Relaxed crystal structures

PbBiTe3 (R3m), relaxed in optB86b-vdW:
{"group": "R3m", "cell": {"a": 4.371, "c": 30.921}, "sites": [["Pb", "3a", 0, 0, 0], ["Bi", "3a", 0, 0, 0.1973], ["Te", "3a", 0, 0, 0.3899], ["Te", "3a", 0, 0, 0.5951], ["Te", "3a", 0, 0, 0.8053]]}

BiAuTe3 (R3m), relaxed in optB86b-vdW:
{"group": "R3m", "cell": {"a": 4.292, "c": 27.422}, "sites": [["Au", "3a", 0, 0, 0], ["Bi", "3a", 0, 0, 0.1998], ["Te", "3a", 0, 0, 0.3837], ["Te", "3a", 0, 0, 0.6095], ["Te", "3a", 0, 0, 0.7982]]}

AuSbTe3 (R3m), relaxed in optB86b-vdW:
{"group": "R3m", "cell": {"a": 4.287, "c": 26.582}, "sites": [["Au", "3a", 0, 0, 0], ["Sb", "3a", 0, 0, 0.2013], ["Te", "3a", 0, 0, 0.3859], ["Te", "3a", 0, 0, 0.6084], ["Te", "3a", 0, 0, 0.8015]]}

BiPdTe3 (R3m), relaxed in PBE:
{"group": "R3m", "cell": {"a": 4.219, "c": 28.061}, "sites": [["Pd", "3a", 0, 0, 0], ["Bi", "3a", 0, 0, 0.2008], ["Te", "3a", 0, 0, 0.3799], ["Te", "3a", 0, 0, 0.617], ["Te", "3a", 0, 0, 0.8009]]}

PtGeTe3 (R3m), relaxed in optB86b-vdW:
{"group": "R3m", "cell": {"a": 4.084, "c": 27.102}, "sites": [["Pt", "3a", 0, 0, 0], ["Ge", "3a", 0, 0, 0.2044], ["Te", "3a", 0, 0, 0.3834], ["Te", "3a", 0, 0, 0.6158], ["Te", "3a", 0, 0, 0.8167]]}

BiGeTe3 (R3m), no spin, relaxed in optB86b-vdW:
{"group": "R3m", "cell": {"a": 4.207, "c": 30.07}, "sites": [["Ge", "3a", 0, 0, 0], ["Bi", "3a", 0, 0, 0.2003], ["Te", "3a", 0, 0, 0.3832], ["Te", "3a", 0, 0, 0.6029], ["Te", "3a", 0, 0, 0.8038]]}

PbAuTe3 (R3m), no spin, relaxed in optB86b-vdW:
{"group": "R3m", "cell": {"a": 4.283, "c": 27.473}, "sites": [["Au", "3a", 0, 0, 0], ["Pb", "3a", 0, 0, 0.1994], ["Te", "3a", 0, 0, 0.3848], ["Te", "3a", 0, 0, 0.6125], ["Te", "3a", 0, 0, 0.7981]]}

CuPtTe3 (R3m), relaxed in PBE:
{"group": "R3m", "cell": {"a": 4.103, "c": 26.439}, "sites": [["Pt", "3a", 0, 0, 0], ["Cu", "3a", 0, 0, 0.1862], ["Te", "3a", 0, 0, 0.719], ["Te", "3a", 0, 0, 0.2833], ["Te", "3a", 0, 0, 0.4856]]}

AgPtTe3 (R3m), relaxed in optB86b-vdW:
{"group": "R3m", "cell": {"a": 4.087, "c": 27.695}, "sites": [["Pt", "3a", 0, 0, 0], ["Ag", "3a", 0, 0, 0.1872], ["Te", "3a", 0, 0, 0.7173], ["Te", "3a", 0, 0, 0.2857], ["Te", "3a", 0, 0, 0.4698]]}

CuPtTe3 (R3m), relaxed in optB86b-vdW:
{"group": "R3m", "cell": {"a": 4.075, "c": 26.123}, "sites": [["Pt", "3a", 0, 0, 0], ["Cu", "3a", 0, 0, 0.1854], ["Te", "3a", 0, 0, 0.7199], ["Te", "3a", 0, 0, 0.2826], ["Te", "3a", 0, 0, 0.484]]}

BiCuTe3 (R3m), relaxed in PBE:
{"group": "R3m", "cell": {"a": 4.258, "c": 29.667}, "sites": [["Bi", "3a", 0, 0, 0], ["Cu", "3a", 0, 0, 0.1803], ["Te", "3a", 0, 0, 0.7313], ["Te", "3a", 0, 0, 0.2658], ["Te", "3a", 0, 0, 0.4878]]}

CuPtTe3 (R3m), relaxed in PBE:
{"group": "R3m", "cell": {"a": 4.087, "c": 27.203}, "sites": [["Pt", "3a", 0, 0, 0], ["Cu", "3a", 0, 0, 0.5229], ["Te", "3a", 0, 0, 0.384], ["Te", "3a", 0, 0, 0.6175], ["Te", "3a", 0, 0, 0.8221]]}

PtAuTe3 (R3m), no spin, relaxed in optB86b-vdW:
{"group": "R3m", "cell": {"a": 4.102, "c": 27.35}, "sites": [["Pt", "3a", 0, 0, 0], ["Au", "3a", 0, 0, 0.1876], ["Te", "3a", 0, 0, 0.7177], ["Te", "3a", 0, 0, 0.2854], ["Te", "3a", 0, 0, 0.4732]]}

CuIrTe3 (R3m), relaxed in PBE:
{"group": "R3m", "cell": {"a": 4.063, "c": 26.675}, "sites": [["Ir", "3a", 0, 0, 0], ["Cu", "3a", 0, 0, 0.1893], ["Te", "3a", 0, 0, 0.717], ["Te", "3a", 0, 0, 0.2853], ["Te", "3a", 0, 0, 0.488]]}

CuPdTe3 (R3m), relaxed in optB86b-vdW:
{"group": "R3m", "cell": {"a": 4.097, "c": 25.76}, "sites": [["Pd", "3a", 0, 0, 0], ["Cu", "3a", 0, 0, 0.1847], ["Te", "3a", 0, 0, 0.7203], ["Te", "3a", 0, 0, 0.2828], ["Te", "3a", 0, 0, 0.4838]]}
